Relaxed structures from a DFT study of CH3C(CH3)CH3 adsorbed on Al-terminated RuAl(100)

They can include metastable forms and reference structures, such as a clean host or a free molecule. Learned potentials proposed many of the starting structures, and made any amorphous part.

A slab (Al48C4H9Ru36), relaxed in rev-vdW-DF2 with the first 48 atoms held:
97
Lattice="10.7907 0 0 -4.1503 9.9606 0 0 0 25" pbc="T T F"
Al 0 0 6
Al 4.15 0.83 6
Al 8.3 1.66 6
Al 1.66 2.49 6
Al 5.81 3.32 6
Al -0.83 4.15 6
Al 3.32 4.98 6
Al 7.471 5.81 6
Al 0.83 6.64 6
Al 4.98 7.471 6
Al -1.66 8.3 6
Al 2.49 9.131 6
Ru 2.075 0.415 7.496
Ru 6.225 1.245 7.496
Ru -0.415 2.075 7.496
Ru 3.735 2.905 7.496
Ru 7.886 3.735 7.496
Ru 1.245 4.565 7.496
Ru 5.395 5.395 7.496
Ru -1.245 6.225 7.496
Ru 2.905 7.056 7.496
Ru 7.055 7.886 7.496
Ru 0.415 8.716 7.496
Ru 4.565 9.546 7.496
Al 0 0 8.993
Al 4.15 0.83 8.993
Al 8.3 1.66 8.993
Al 1.66 2.49 8.993
Al 5.81 3.32 8.993
Al -0.83 4.15 8.993
Al 3.32 4.98 8.993
Al 7.471 5.81 8.993
Al 0.83 6.64 8.993
Al 4.98 7.471 8.993
Al -1.66 8.3 8.993
Al 2.49 9.131 8.993
Ru 2.075 0.415 10.489
Ru 6.225 1.245 10.489
Ru -0.415 2.075 10.489
Ru 3.735 2.905 10.489
Ru 7.886 3.735 10.489
Ru 1.245 4.565 10.489
Ru 5.395 5.395 10.489
Ru -1.245 6.225 10.489
Ru 2.905 7.056 10.489
Ru 7.055 7.886 10.489
Ru 0.415 8.716 10.489
Ru 4.565 9.546 10.489
Al 0.004 0.005 11.972
Al 4.149 0.83 11.973
Al 8.312 1.665 11.973
Al 1.66 2.492 11.992
Al 5.8 3.317 11.973
Al -0.829 4.149 11.973
Al 3.317 4.974 11.972
Al 7.471 5.809 11.966
Al 0.83 6.629 11.973
Al 4.98 7.47 11.965
Al -1.661 8.313 11.973
Al 2.488 9.131 11.966
Ru 2.072 0.443 13.539
Ru 6.235 1.242 13.525
Ru -0.389 2.082 13.542
Ru 3.71 2.896 13.543
Ru 7.878 3.736 13.53
Ru 1.247 4.54 13.543
Ru 5.395 5.397 13.525
Ru -1.251 6.233 13.527
Ru 2.908 7.057 13.522
Ru 7.053 7.885 13.522
Ru 0.419 8.709 13.528
Ru 4.565 9.543 13.521
Al 0.003 0.005 14.786
Al 4.152 0.83 14.788
Al 8.325 1.664 14.784
Al 5.787 3.313 14.784
Al -0.831 4.153 14.787
Al 3.317 4.978 14.784
Al 7.468 5.811 14.797
Al 0.834 6.616 14.785
Al 4.981 7.47 14.796
Al -1.665 8.326 14.784
Al 2.491 9.129 14.796
Al 1.66 2.498 15.109
C 1.651 2.586 17.182
H -0.025 4.009 17.309
H 2.484 4.622 17.293
H -0.517 2.295 17.424
H 3.712 3.325 17.401
H 1.267 0.44 17.499
H 2.99 0.864 17.489
C 0.274 3.014 17.7
C 2.682 3.602 17.685
C 1.989 1.223 17.795
H 0.268 3.106 18.805
H 2.659 3.69 18.791
H 1.987 1.267 18.903

A slab (Al48C4H9Ru36), relaxed in rev-vdW-DF2 with the first 48 atoms held:
97
Lattice="10.7907 0 0 -4.1503 9.9606 0 0 0 25" pbc="T T F"
Al 0 0 6
Al 4.15 0.83 6
Al 8.3 1.66 6
Al 1.66 2.49 6
Al 5.81 3.32 6
Al -0.83 4.15 6
Al 3.32 4.98 6
Al 7.471 5.81 6
Al 0.83 6.64 6
Al 4.98 7.471 6
Al -1.66 8.3 6
Al 2.49 9.131 6
Ru 2.075 0.415 7.496
Ru 6.225 1.245 7.496
Ru -0.415 2.075 7.496
Ru 3.735 2.905 7.496
Ru 7.886 3.735 7.496
Ru 1.245 4.565 7.496
Ru 5.395 5.395 7.496
Ru -1.245 6.225 7.496
Ru 2.905 7.056 7.496
Ru 7.055 7.886 7.496
Ru 0.415 8.716 7.496
Ru 4.565 9.546 7.496
Al 0 0 8.993
Al 4.15 0.83 8.993
Al 8.3 1.66 8.993
Al 1.66 2.49 8.993
Al 5.81 3.32 8.993
Al -0.83 4.15 8.993
Al 3.32 4.98 8.993
Al 7.471 5.81 8.993
Al 0.83 6.64 8.993
Al 4.98 7.471 8.993
Al -1.66 8.3 8.993
Al 2.49 9.131 8.993
Ru 2.075 0.415 10.489
Ru 6.225 1.245 10.489
Ru -0.415 2.075 10.489
Ru 3.735 2.905 10.489
Ru 7.886 3.735 10.489
Ru 1.245 4.565 10.489
Ru 5.395 5.395 10.489
Ru -1.245 6.225 10.489
Ru 2.905 7.056 10.489
Ru 7.055 7.886 10.489
Ru 0.415 8.716 10.489
Ru 4.565 9.546 10.489
Al 0 0.012 11.973
Al 4.149 0.831 11.967
Al 8.304 1.666 11.972
Al 1.659 2.491 11.973
Al 5.822 3.324 11.973
Al -0.829 4.15 11.992
Al 3.309 4.976 11.973
Al 7.471 5.81 11.972
Al 0.826 6.635 11.972
Al 4.981 7.47 11.966
Al -1.659 8.289 11.973
Al 2.489 9.131 11.965
Ru 2.079 0.408 13.529
Ru 6.226 1.243 13.523
Ru -0.419 2.101 13.543
Ru 3.744 2.904 13.528
Ru 7.912 3.744 13.54
Ru 1.221 4.559 13.543
Ru 5.387 5.397 13.527
Ru -1.243 6.198 13.541
Ru 2.905 7.059 13.521
Ru 7.05 7.893 13.526
Ru 0.417 8.716 13.524
Ru 4.562 9.544 13.521
Al -0.006 0.024 14.784
Al 4.152 0.829 14.797
Al 8.304 1.664 14.786
Al 1.664 2.489 14.785
Al 5.835 3.326 14.784
Al 3.296 4.976 14.785
Al 7.469 5.811 14.788
Al 0.828 6.636 14.786
Al 4.979 7.471 14.796
Al -1.657 8.276 14.784
Al 2.489 9.131 14.796
Al -0.821 4.147 15.109
C -0.738 4.123 17.182
H 1.39 3.579 17.302
H 0.274 2.178 17.353
H 8.532 2.552 17.443
H 0.447 5.97 17.36
H 7.873 4.202 17.498
H -1.313 6.231 17.463
C 0.406 3.228 17.67
C -0.502 5.533 17.734
C 8.746 3.587 17.778
H 0.473 3.223 18.778
H -0.423 5.527 18.84
H 8.79 3.557 18.886
